Relaxed structures from a DFT study of interstitial Cr at the intrinsic stacking fault on (111) in Si (Fd-3m)

They can include metastable forms and reference structures, such as a clean host or a free molecule. Learned potentials proposed many of the starting structures, and made any amorphous part.

A guest at one site (CrSi192, charge +1, net moment 5 μB), relaxed in r2SCAN:
193
Lattice="11.5496 -6.6682 0 0 13.3363 0 0 0 25.1894" pbc="T T T"
Si 9.61 -3.327 2.313
Si 3.854 -0.003 2.321
Si 7.7 0.001 2.331
Si 11.548 -0.001 2.331
Si 1.924 3.339 2.321
Si 5.788 3.342 2.313
Si 9.625 3.333 2.331
Si 3.85 6.668 2.331
Si 7.699 6.669 2.331
Si 11.545 6.665 2.321
Si 1.924 9.986 2.313
Si 5.773 10.001 2.331
Si 7.698 -4.446 3.114
Si 11.534 -4.437 3.075
Si 5.776 -1.113 3.112
Si 9.623 -1.111 3.114
Si 3.864 2.231 3.075
Si 7.7 2.223 3.114
Si 1.924 5.558 3.112
Si 5.775 5.557 3.114
Si 9.623 5.556 3.113
Si -0.001 8.89 3.114
Si 3.85 8.889 3.114
Si 1.924 12.207 3.075
Si 11.51 -4.423 5.421
Si 3.888 2.245 5.421
Si 1.924 12.179 5.421
Si 7.697 -4.445 5.471
Si 5.778 -1.114 5.469
Si 9.622 -1.11 5.471
Si 7.701 2.223 5.471
Si 11.548 2.22 5.471
Si 1.924 5.561 5.469
Si 5.776 5.558 5.471
Si 9.621 5.555 5.469
Si 3.85 8.888 5.471
Si 1.924 1.111 6.016
Si 3.854 -2.224 6.253
Si 7.701 -2.224 6.259
Si 5.778 1.107 6.253
Si 9.624 1.111 6.259
Si 7.698 4.444 6.259
Si 11.544 4.444 6.253
Si 0.001 4.45 6.253
Si 3.848 4.45 6.253
Si 1.924 7.781 6.259
Si 5.774 7.779 6.259
Si 9.621 7.776 6.253
Si 1.925 1.111 8.293
Si 9.617 -5.547 8.613
Si 7.695 -2.222 8.614
Si 11.536 -2.221 8.613
Si 5.782 1.121 8.613
Si 9.624 1.111 8.614
Si 3.862 4.447 8.613
Si 7.702 4.447 8.614
Si 1.924 7.775 8.614
Si 5.774 7.779 8.614
Si 0.004 11.102 8.613
Si 3.844 11.101 8.613
Si 0.006 0.003 9.345
Si 3.844 0.003 9.345
Si 1.924 3.327 9.345
Si 5.775 -3.335 9.409
Si 9.619 -3.331 9.411
Si 7.7 -0.001 9.409
Si 5.78 3.337 9.411
Si 9.623 3.334 9.409
Si -0.001 6.669 9.409
Si 3.849 6.669 9.409
Si 7.699 6.667 9.409
Si 1.924 9.996 9.411
Cr 1.925 1.111 10.599
Si 5.776 -3.335 11.782
Si 9.621 -3.332 11.784
Si 0.006 0.003 11.842
Si 3.844 0.003 11.842
Si 7.701 -0.002 11.782
Si 1.925 3.328 11.842
Si 5.778 3.336 11.784
Si 9.623 3.334 11.782
Si 0 6.67 11.782
Si 3.849 6.67 11.782
Si 7.698 6.667 11.782
Si 1.925 9.998 11.784
Si 9.617 -5.55 12.583
Si 7.697 -2.222 12.582
Si 11.539 -2.22 12.583
Si 5.782 1.118 12.583
Si 9.624 1.111 12.581
Si 3.859 4.448 12.583
Si 7.702 4.446 12.582
Si 1.924 7.776 12.582
Si 5.774 7.779 12.581
Si 0.002 11.104 12.583
Si 3.847 11.103 12.583
Si 1.925 1.111 12.905
Si 9.621 -5.554 14.961
Si 7.698 -2.222 14.955
Si 11.544 -2.222 14.961
Si 5.778 1.114 14.961
Si 9.624 1.111 14.955
Si 3.854 4.446 14.961
Si 7.701 4.446 14.955
Si 1.925 7.777 14.955
Si 5.775 7.779 14.955
Si 0.001 11.108 14.961
Si 3.848 11.108 14.961
Si 1.925 1.111 15.197
Si 5.777 -3.336 15.747
Si 7.702 -0.001 15.747
Si 9.623 3.332 15.747
Si -0.001 6.67 15.747
Si 3.85 6.67 15.747
Si 7.698 6.667 15.747
Si 9.621 -3.332 15.75
Si 3.888 -0.023 15.797
Si 5.778 3.336 15.75
Si 1.925 3.378 15.797
Si 11.511 6.646 15.797
Si 1.925 9.998 15.75
Si 9.623 -3.334 18.105
Si 3.864 -0.009 18.142
Si 7.7 -0.001 18.103
Si 5.776 3.334 18.105
Si 9.623 3.332 18.103
Si 1.925 3.351 18.142
Si -0.001 6.669 18.103
Si 3.85 6.668 18.103
Si 7.698 6.667 18.103
Si 11.534 6.659 18.142
Si 1.925 10 18.105
Si 5.775 10.001 18.103
Si 11.545 -4.444 18.896
Si 5.788 -1.12 18.903
Si 9.625 -1.111 18.886
Si 3.854 2.225 18.896
Si 7.7 2.221 18.886
Si 11.548 2.222 18.886
Si 9.611 5.548 18.903
Si 1.925 5.572 18.903
Si 5.774 5.557 18.886
Si 3.851 8.89 18.886
Si 7.699 8.889 18.886
Si 1.925 12.219 18.896
Si 11.547 -4.445 21.249
Si 9.624 -1.111 21.242
Si 3.852 2.223 21.25
Si 7.7 2.222 21.242
Si 5.775 5.557 21.242
Si -0.001 8.889 21.242
Si 3.85 8.889 21.242
Si 7.698 8.89 21.242
Si 1.925 12.222 21.249
Si 5.779 -1.115 21.253
Si 1.925 5.562 21.253
Si 9.619 5.553 21.253
Si 7.702 -2.225 22.027
Si 1.925 1.111 22.026
Si 5.777 1.11 22.026
Si 9.624 1.111 22.025
Si -0.001 4.448 22.026
Si 3.85 4.448 22.026
Si 7.697 4.443 22.027
Si 11.547 4.443 22.026
Si 1.925 7.782 22.027
Si 5.775 7.779 22.025
Si 9.621 7.778 22.026
Si 3.852 11.111 22.026
Si 7.696 -2.222 24.379
Si 11.547 -2.221 24.38
Si 1.924 1.111 24.381
Si 5.777 1.111 24.38
Si 9.624 1.111 24.381
Si 3.851 4.447 24.38
Si 7.702 4.446 24.379
Si 11.548 4.442 24.38
Si 1.924 7.776 24.379
Si 5.774 7.779 24.381
Si 9.621 7.779 24.38
Si 3.85 11.11 24.38
Si 5.775 -3.335 25.164
Si 9.619 -3.332 25.153
Si 3.852 -0.002 25.157
Si 7.7 0 25.164
Si 1.924 3.336 25.157
Si 5.78 3.337 25.154
Si 9.624 3.333 25.164
Si -0.001 6.668 25.164
Si 3.85 6.668 25.164
Si 7.698 6.668 25.164
Si 11.547 6.666 25.157
Si 1.925 9.996 25.153

A guest at one site (CrSi192, charge +1, net moment 5 μB), relaxed in r2SCAN:
193
Lattice="11.5496 -6.6682 0 0 13.3363 0 0 0 25.1894" pbc="T T T"
Si 5.774 -3.334 2.332
Si 9.624 -3.335 2.332
Si 0 0 2.331
Si 3.849 -0.001 2.331
Si 7.698 0 2.331
Si 1.924 3.334 2.331
Si 5.775 3.334 2.331
Si 9.624 3.334 2.332
Si 0 6.668 2.332
Si 3.849 6.667 2.331
Si 7.699 6.668 2.332
Si 1.924 10.002 2.332
Si 7.699 -4.445 3.115
Si 1.925 -1.111 3.115
Si 5.774 -1.111 3.116
Si 9.623 -1.111 3.112
Si 0 2.222 3.116
Si 3.849 2.223 3.112
Si 7.698 2.222 3.115
Si 1.925 5.556 3.116
Si 5.774 5.556 3.115
Si 9.625 5.557 3.112
Si 0 8.891 3.115
Si 3.849 8.889 3.112
Si 7.699 -4.446 5.471
Si 11.548 -4.446 5.473
Si 5.775 -1.112 5.473
Si 9.619 -1.108 5.468
Si 3.849 2.223 5.469
Si 7.7 2.222 5.473
Si 1.924 5.558 5.473
Si 5.774 5.558 5.473
Si 9.629 5.56 5.468
Si -0.001 8.891 5.471
Si 3.849 8.885 5.468
Si 1.923 12.224 5.473
Si 11.545 -2.22 6.245
Si 7.704 4.448 6.244
Si 3.849 11.109 6.244
Si 9.624 -5.556 6.257
Si 7.699 -2.224 6.256
Si 1.928 1.113 6.254
Si 5.771 1.113 6.254
Si 9.625 1.112 6.256
Si 3.849 4.442 6.254
Si 1.923 7.78 6.256
Si 5.775 7.78 6.257
Si 0 11.113 6.256
Si 9.628 -5.553 8.611
Si 7.693 -2.221 8.611
Si 11.502 -2.196 8.597
Si 1.916 1.107 8.614
Si 5.782 1.106 8.614
Si 9.62 1.115 8.611
Si 3.849 4.455 8.614
Si 7.745 4.472 8.597
Si 1.922 7.774 8.611
Si 5.776 7.774 8.611
Si 0.005 11.115 8.611
Si 3.849 11.059 8.597
Si 9.61 -3.336 9.411
Si 3.849 -0.064 9.379
Si 7.703 -0.003 9.412
Si 11.544 0.012 9.411
Si 9.637 3.332 9.411
Si 1.869 3.366 9.379
Si 5.829 3.366 9.379
Si 3.849 6.673 9.412
Si 7.704 6.68 9.411
Si 11.545 6.666 9.412
Si 1.916 9.991 9.411
Si 5.782 9.991 9.411
Cr 3.849 2.222 10.589
Si 9.611 -3.336 11.783
Si 3.85 -0.062 11.812
Si 7.704 -0.003 11.781
Si 11.544 0.012 11.783
Si 9.637 3.332 11.783
Si 1.871 3.365 11.812
Si 5.828 3.365 11.812
Si 3.849 6.674 11.782
Si 7.704 6.68 11.783
Si 11.544 6.665 11.782
Si 1.916 9.992 11.783
Si 5.782 9.992 11.783
Si 9.627 -5.553 12.586
Si 7.694 -2.222 12.586
Si 11.504 -2.197 12.599
Si 1.916 1.106 12.582
Si 5.783 1.106 12.582
Si 9.621 1.115 12.586
Si 3.849 4.455 12.582
Si 7.744 4.471 12.599
Si 1.922 7.774 12.586
Si 5.776 7.774 12.586
Si 0.004 11.115 12.586
Si 3.849 11.061 12.599
Si 9.625 -5.555 14.959
Si 7.698 -2.223 14.959
Si 11.544 -2.22 14.97
Si 1.928 1.113 14.96
Si 5.771 1.113 14.961
Si 9.623 1.113 14.959
Si 3.85 4.442 14.961
Si 7.705 4.449 14.97
Si 1.924 7.778 14.959
Si 5.775 7.778 14.959
Si 0.001 11.114 14.959
Si 3.849 11.108 14.97
Si 0 0 15.744
Si 3.85 -0.001 15.746
Si 7.699 0 15.744
Si 1.923 3.335 15.746
Si 5.776 3.335 15.746
Si 3.85 6.668 15.744
Si 9.62 -3.335 15.751
Si 11.548 0.004 15.751
Si 9.629 3.334 15.751
Si 7.701 6.672 15.751
Si 1.922 9.999 15.751
Si 5.777 9.999 15.751
Si 9.623 -3.334 18.105
Si 0.001 0.001 18.101
Si 3.849 -0.001 18.102
Si 7.698 0.001 18.101
Si 11.548 0.001 18.105
Si 1.924 3.334 18.102
Si 5.775 3.334 18.103
Si 9.625 3.334 18.105
Si 3.849 6.667 18.101
Si 7.7 6.669 18.105
Si 1.924 10.001 18.105
Si 5.775 10.001 18.105
Si 7.699 -4.445 18.889
Si 1.924 -1.112 18.885
Si 5.775 -1.112 18.885
Si 9.623 -1.111 18.885
Si -0.001 2.223 18.885
Si 3.849 2.223 18.883
Si 7.7 2.223 18.885
Si 1.924 5.557 18.885
Si 5.774 5.557 18.885
Si 9.626 5.558 18.885
Si -0.001 8.891 18.889
Si 3.849 8.889 18.885
Si 7.699 -4.446 21.245
Si 1.924 -1.111 21.242
Si 5.774 -1.111 21.242
Si 9.623 -1.111 21.242
Si 0 2.223 21.242
Si 3.849 2.223 21.241
Si 7.699 2.223 21.242
Si 1.924 5.557 21.242
Si 5.774 5.557 21.242
Si 9.625 5.557 21.242
Si -0.001 8.891 21.245
Si 3.849 8.89 21.242
Si 9.625 -5.557 22.026
Si 3.849 -2.223 22.024
Si 7.699 -2.222 22.026
Si 1.925 1.112 22.024
Si 5.774 1.112 22.024
Si 9.624 1.111 22.026
Si -0.001 4.446 22.024
Si 3.849 4.445 22.024
Si 7.7 4.446 22.024
Si 1.925 7.779 22.026
Si 5.774 7.779 22.026
Si 0 11.114 22.026
Si 9.624 -5.557 24.382
Si 3.849 -2.223 24.381
Si 7.699 -2.223 24.382
Si 1.925 1.112 24.381
Si 5.774 1.112 24.381
Si 9.624 1.111 24.382
Si -0.001 4.445 24.381
Si 3.849 4.445 24.381
Si 7.699 4.445 24.381
Si 1.924 7.779 24.382
Si 5.774 7.779 24.383
Si -0.001 11.114 24.382
Si 5.774 -3.334 25.165
Si 9.625 -3.334 25.165
Si 0 0 25.164
Si 3.849 0 25.164
Si 7.698 0 25.164
Si 1.924 3.334 25.164
Si 5.774 3.334 25.164
Si 9.624 3.334 25.165
Si 0 6.668 25.165
Si 3.849 6.667 25.164
Si 7.699 6.668 25.165
Si 1.925 10.003 25.165

A guest at one site (CrSi192, charge +1, net moment 5 μB), relaxed in r2SCAN:
193
Lattice="11.5496 -6.6682 0 0 13.3363 0 0 0 25.1894" pbc="T T T"
Si 5.779 -3.338 2.332
Si 9.629 -3.337 2.331
Si 3.853 -0.003 2.331
Si 7.704 -0.003 2.332
Si 1.93 3.331 2.331
Si 5.779 3.33 2.332
Si 9.629 3.331 2.332
Si 0.004 6.663 2.331
Si 3.854 6.665 2.332
Si 7.705 6.665 2.331
Si 1.929 9.999 2.332
Si 0.004 13.332 2.331
Si 7.705 -4.449 3.116
Si 1.929 -1.114 3.116
Si 5.778 -1.114 3.112
Si 9.63 -1.115 3.116
Si 0.005 2.219 3.112
Si 3.854 2.219 3.115
Si 7.704 2.219 3.115
Si 1.929 5.553 3.116
Si 5.781 5.554 3.112
Si 9.629 5.554 3.116
Si 0.004 8.886 3.112
Si 3.854 8.888 3.115
Si 1.93 -1.115 5.473
Si 5.774 -1.112 5.468
Si 9.629 -1.113 5.473
Si 0.004 2.22 5.469
Si 3.855 2.219 5.473
Si 7.704 2.219 5.472
Si 1.929 5.555 5.473
Si 5.784 5.557 5.468
Si 9.627 5.553 5.473
Si 0.004 8.882 5.468
Si 3.854 8.888 5.472
Si 7.703 8.887 5.474
Si 7.7 -2.224 6.245
Si 3.858 4.445 6.245
Si 0.004 11.106 6.245
Si 9.632 -5.558 6.254
Si 1.926 1.11 6.254
Si 5.78 1.109 6.257
Si 9.628 1.108 6.257
Si 0.004 4.439 6.254
Si 7.704 4.441 6.257
Si 1.93 7.777 6.257
Si 5.778 7.777 6.257
Si 3.854 11.11 6.257
Si 7.657 -2.199 8.597
Si 1.937 1.103 8.614
Si 5.775 1.112 8.611
Si 9.627 1.103 8.611
Si 7.709 4.444 8.611
Si 0.004 4.452 8.614
Si 3.9 4.469 8.597
Si 1.93 7.771 8.611
Si 5.783 7.78 8.611
Si 9.62 7.771 8.614
Si 0.004 11.057 8.597
Si 3.848 11.112 8.611
Si 9.574 -3.305 9.379
Si 3.858 -0.005 9.412
Si 7.699 0.009 9.411
Si 5.792 3.329 9.411
Si 9.62 3.32 9.411
Si 1.984 3.363 9.379
Si 0.004 6.67 9.412
Si 3.859 6.678 9.411
Si 7.7 6.663 9.412
Si 1.937 9.989 9.411
Si 5.766 9.997 9.411
Si 0.004 13.269 9.379
Cr 0.004 2.219 10.59
Si 9.575 -3.306 11.812
Si 3.859 -0.006 11.782
Si 7.699 0.009 11.783
Si 5.792 3.329 11.783
Si 9.621 3.321 11.783
Si 1.982 3.362 11.812
Si 0.004 6.671 11.782
Si 3.859 6.677 11.783
Si 7.699 6.662 11.782
Si 1.937 9.989 11.783
Si 5.766 9.997 11.783
Si 0.004 13.271 11.812
Si 7.659 -2.2 12.6
Si 1.938 1.103 12.582
Si 5.776 1.112 12.586
Si 9.627 1.103 12.586
Si 7.709 4.443 12.586
Si 0.004 4.453 12.582
Si 3.898 4.468 12.6
Si 1.931 7.772 12.586
Si 5.782 7.78 12.586
Si 9.62 7.771 12.582
Si 0.004 11.059 12.6
Si 3.849 11.111 12.586
Si 9.632 -5.558 14.961
Si 7.699 -2.223 14.971
Si 1.926 1.11 14.961
Si 5.778 1.11 14.959
Si 9.628 1.107 14.959
Si 0.004 4.439 14.961
Si 3.859 4.445 14.97
Si 7.706 4.442 14.959
Si 1.93 7.775 14.959
Si 5.78 7.778 14.959
Si 0.004 11.105 14.971
Si 3.852 11.11 14.959
Si 9.628 -3.336 15.746
Si 3.854 -0.003 15.744
Si 1.931 3.332 15.746
Si 0.004 6.665 15.744
Si 7.704 6.665 15.744
Si 0.004 13.332 15.746
Si 7.703 0.001 15.751
Si 5.783 3.33 15.751
Si 9.626 3.328 15.751
Si 3.856 6.669 15.751
Si 1.932 9.996 15.751
Si 5.775 9.999 15.751
Si 9.628 -3.337 18.103
Si 3.853 -0.003 18.101
Si 7.703 -0.002 18.106
Si 1.93 3.331 18.103
Si 5.78 3.331 18.106
Si 9.628 3.33 18.106
Si 0.004 6.663 18.101
Si 3.855 6.666 18.106
Si 7.705 6.666 18.101
Si 1.93 9.998 18.106
Si 5.778 9.999 18.106
Si 0.004 13.332 18.103
Si 7.704 -4.449 18.885
Si 1.93 -1.115 18.885
Si 5.778 -1.114 18.886
Si 9.629 -1.114 18.885
Si 0.004 2.219 18.883
Si 3.855 2.219 18.885
Si 7.704 2.219 18.889
Si 1.929 5.554 18.885
Si 5.78 5.554 18.885
Si 9.629 5.553 18.885
Si 0.004 8.886 18.886
Si 3.854 8.888 18.889
Si 7.704 -4.449 21.242
Si 1.929 -1.115 21.242
Si 5.778 -1.115 21.243
Si 9.629 -1.115 21.242
Si 0.004 2.219 21.241
Si 3.854 2.219 21.242
Si 7.704 2.219 21.245
Si 1.929 5.553 21.242
Si 5.78 5.554 21.242
Si 9.629 5.553 21.242
Si 0.004 8.886 21.242
Si 3.854 8.887 21.245
Si 9.629 -5.56 22.024
Si 3.854 -2.226 22.026
Si 7.704 -2.226 22.025
Si 1.929 1.108 22.024
Si 5.779 1.108 22.026
Si 9.629 1.108 22.026
Si 0.005 4.442 22.024
Si 3.855 4.442 22.024
Si 7.704 4.442 22.026
Si 1.929 7.776 22.026
Si 5.78 7.776 22.026
Si 0.005 11.11 22.025
Si 9.63 -5.56 24.381
Si 3.854 -2.226 24.383
Si 7.704 -2.226 24.381
Si 1.929 1.108 24.381
Si 5.779 1.108 24.383
Si 9.629 1.108 24.383
Si 0.004 4.441 24.381
Si 3.854 4.442 24.381
Si 7.704 4.442 24.383
Si 1.929 7.776 24.383
Si 5.779 7.776 24.383
Si 0.004 11.11 24.381
Si 5.78 -3.338 25.165
Si 9.629 -3.338 25.164
Si 0.005 -0.004 25.164
Si 3.854 -0.003 25.164
Si 7.705 -0.004 25.165
Si 1.93 3.331 25.164
Si 5.779 3.33 25.165
Si 9.629 3.331 25.165
Si 0.005 6.664 25.164
Si 3.854 6.664 25.165
Si 7.705 6.665 25.164
Si 1.929 9.999 25.165

A guest at one site (CrSi192, charge +1, net moment 5 μB), relaxed in r2SCAN:
193
Lattice="11.5496 -6.6682 0 0 13.3363 0 0 0 25.1894" pbc="T T T"
Si 7.769 -0.04 0.012
Si 11.48 6.628 0.012
Si 3.85 6.748 0.012
Si 5.776 -3.335 2.343
Si 9.624 -3.335 2.343
Si 3.85 0.003 2.349
Si 1.928 3.332 2.349
Si 5.772 3.332 2.349
Si 9.625 3.333 2.343
Si 0 6.669 2.343
Si 7.699 6.669 2.343
Si 1.924 10.002 2.343
Si 7.705 -0.004 2.363
Si 3.85 6.674 2.363
Si 11.544 6.664 2.363
Si 7.7 -4.446 3.129
Si 11.547 -4.444 3.129
Si 5.775 -1.114 3.129
Si 9.632 -1.116 3.136
Si 3.85 2.222 3.133
Si 7.702 2.224 3.129
Si 1.922 5.558 3.129
Si 5.777 5.558 3.129
Si 9.617 5.552 3.136
Si 0 8.891 3.129
Si 3.85 8.899 3.136
Si 1.925 12.222 3.129
Si 7.7 -4.446 5.485
Si 1.925 -1.112 5.487
Si 5.774 -1.112 5.487
Si 9.627 -1.113 5.49
Si 0 2.223 5.487
Si 3.85 2.222 5.49
Si 7.699 2.223 5.487
Si 1.925 5.556 5.487
Si 5.775 5.556 5.487
Si 9.622 5.555 5.49
Si 0 8.89 5.485
Si 3.85 8.893 5.49
Si 9.624 -5.557 6.268
Si 3.85 -2.221 6.271
Si 7.7 -2.224 6.268
Si 1.924 1.111 6.269
Si 5.775 1.111 6.269
Si 9.625 1.111 6.268
Si 0.001 4.444 6.271
Si 3.85 4.446 6.269
Si 7.698 4.444 6.271
Si 1.925 7.779 6.268
Si 5.775 7.779 6.268
Si 0 11.113 6.268
Si 9.624 -5.557 8.623
Si 3.849 -2.223 8.625
Si 7.699 -2.223 8.623
Si 1.924 1.111 8.624
Si 5.775 1.111 8.624
Si 9.624 1.111 8.623
Si 0 4.445 8.625
Si 3.849 4.445 8.624
Si 7.699 4.445 8.625
Si 1.924 7.779 8.623
Si 5.775 7.779 8.623
Si 0 11.113 8.623
Si 5.775 -3.335 9.41
Si 9.624 -3.335 9.41
Si -0.001 -0.001 9.41
Si 3.85 0 9.411
Si 7.7 -0.001 9.41
Si 1.925 3.333 9.411
Si 5.774 3.333 9.411
Si 9.625 3.333 9.41
Si 0 6.668 9.409
Si 3.85 6.668 9.41
Si 7.7 6.668 9.41
Si 1.924 10.001 9.41
Si 5.775 -3.335 11.782
Si 9.624 -3.335 11.782
Si -0.001 -0.001 11.783
Si 3.85 -0.001 11.784
Si 7.7 -0.001 11.783
Si 1.925 3.334 11.783
Si 5.775 3.334 11.783
Si 9.626 3.333 11.782
Si 0 6.669 11.782
Si 3.85 6.668 11.783
Si 7.7 6.669 11.782
Si 1.924 10.001 11.782
Si 9.624 -5.557 12.574
Si 7.699 -2.223 12.574
Si 11.548 -2.222 12.57
Si 1.924 1.111 12.572
Si 5.775 1.111 12.572
Si 9.624 1.111 12.574
Si 3.85 4.446 12.572
Si 7.701 4.446 12.57
Si 1.925 7.779 12.574
Si 5.775 7.779 12.574
Si 0 11.113 12.574
Si 3.85 11.111 12.57
Si 9.624 -5.557 14.947
Si 7.7 -2.224 14.947
Si 11.546 -2.221 14.942
Si 1.923 1.11 14.945
Si 5.777 1.11 14.945
Si 9.625 1.111 14.947
Si 3.85 4.447 14.945
Si 7.704 4.447 14.942
Si 1.925 7.779 14.947
Si 5.775 7.779 14.947
Si 0 11.113 14.947
Si 3.85 11.109 14.942
Si 5.775 -3.334 15.734
Si 9.625 -3.335 15.734
Si -0.001 -0.001 15.734
Si 3.85 -0.004 15.723
Si 7.701 -0.001 15.734
Si 1.921 3.336 15.723
Si 5.779 3.336 15.723
Si 9.625 3.334 15.734
Si 0 6.668 15.734
Si 3.85 6.669 15.734
Si 7.7 6.668 15.734
Si 1.925 10.002 15.734
Si 9.623 -3.334 18.09
Si 3.85 -0.02 18.076
Si 7.702 -0.002 18.089
Si 1.908 3.344 18.076
Si 5.792 3.344 18.076
Si 9.626 3.334 18.09
Si -0.001 6.669 18.09
Si 3.85 6.67 18.089
Si 7.7 6.669 18.09
Si 11.547 6.667 18.089
Si 1.924 10 18.09
Si 5.775 10.001 18.09
Si 3.85 2.222 18.789
Si 7.7 -4.446 18.875
Si 11.547 -4.449 18.874
Si 5.779 -1.113 18.874
Si 9.626 -1.112 18.874
Si 7.703 2.22 18.874
Si 1.926 5.56 18.874
Si 5.774 5.56 18.874
Si 9.624 5.556 18.874
Si 0 8.891 18.875
Si 3.85 8.892 18.874
Si 1.921 12.223 18.874
Si 3.85 2.222 21.122
Si 7.7 -4.446 21.231
Si 11.543 -4.438 21.232
Si 5.772 -1.121 21.232
Si 9.623 -1.111 21.23
Si 7.706 2.23 21.232
Si 1.915 5.559 21.232
Si 5.785 5.559 21.232
Si 9.626 5.557 21.23
Si 0 8.89 21.231
Si 3.85 8.888 21.23
Si 1.928 12.215 21.232
Si 7.702 -2.224 22.02
Si 11.545 -2.221 22.021
Si 1.909 1.102 22.01
Si 5.791 1.102 22.01
Si 9.627 1.109 22.02
Si 7.704 4.448 22.021
Si 11.547 4.444 22.02
Si 3.85 4.463 22.01
Si 1.926 7.782 22.02
Si 5.774 7.782 22.02
Si 9.623 7.777 22.02
Si 3.85 11.108 22.021
Cr 3.85 2.222 23.593
Si 7.707 -2.241 24.376
Si 11.545 -2.221 24.374
Si 1.833 1.058 24.419
Si 5.867 1.058 24.419
Si 9.644 1.113 24.376
Si 7.704 4.447 24.374
Si 11.542 4.427 24.376
Si 3.85 4.551 24.419
Si 1.913 7.795 24.376
Si 5.787 7.795 24.376
Si 9.605 7.782 24.376
Si 3.85 11.108 24.374
Si 5.777 -3.326 25.176
Si 9.631 -3.341 25.176
Si 3.85 -0.016 25.183
Si 1.911 3.342 25.183
Si 5.789 3.342 25.183
Si 9.619 3.327 25.176
Si 0.009 6.666 25.176
Si 7.691 6.666 25.176
Si 1.922 10.01 25.176
